Relaxed surfaces of K2Zr2SnO7 (Pnma)

Miller indices refer to the conventional cell with roughly a = 17.1 Å, b = 3.2 Å, c = 12.7 Å. A slab's termination, or an adsorbate's site, needn't be the most stable one. Unless it was free, the lattice is the bulk crystal's, which may come from another functional.

A (001) slab (8 K, 28 O, 4 Sn and 8 Zr atoms), relaxed in r2SCAN:
48
Lattice="3.2039 0 0 0 17.1343 0 0 0 26.9275" pbc="T T F"
O 2.403 16.263 7.818
O 2.403 7.039 8.045
K 0.801 14.109 8.109
O 0.801 4.336 8.492
Sn 0.801 0.219 8.603
O 2.403 1.554 8.738
K 2.403 9.499 8.699
Zr 0.801 6.387 9.078
O 0.801 11.664 9.518
Zr 2.403 3.575 9.64
O 0.801 8.114 10.25
O 2.403 14.115 10.252
O 2.403 5.51 10.36
O 0.801 16.635 10.441
O 0.801 2.983 10.83
Zr 2.403 12.095 10.777
Zr 0.801 14.944 11.527
O 2.403 10.182 11.693
K 2.403 1.121 11.99
O 0.801 12.787 12.033
Sn 0.801 8.85 12.064
K 0.801 5.255 12.575
O 2.403 15.449 12.69
O 2.403 7.672 12.833
O 0.801 9.462 14.094
O 0.801 1.685 14.238
K 2.403 11.88 14.353
O 2.403 4.347 14.895
Sn 2.403 8.284 14.863
K 0.801 16.013 14.938
O 0.801 6.953 15.235
Zr 2.403 2.191 15.401
O 2.403 14.151 16.097
Zr 0.801 5.039 16.15
O 2.403 0.499 16.487
O 0.801 11.624 16.568
O 0.801 3.019 16.676
O 2.403 9.021 16.677
Zr 0.801 13.559 17.288
O 2.403 5.47 17.409
Zr 2.403 10.747 17.85
K 0.801 7.635 18.228
O 0.801 15.581 18.189
Sn 2.403 16.915 18.325
O 2.403 12.799 18.436
K 2.403 3.025 18.819
O 0.801 10.095 18.882
O 0.801 0.871 19.11
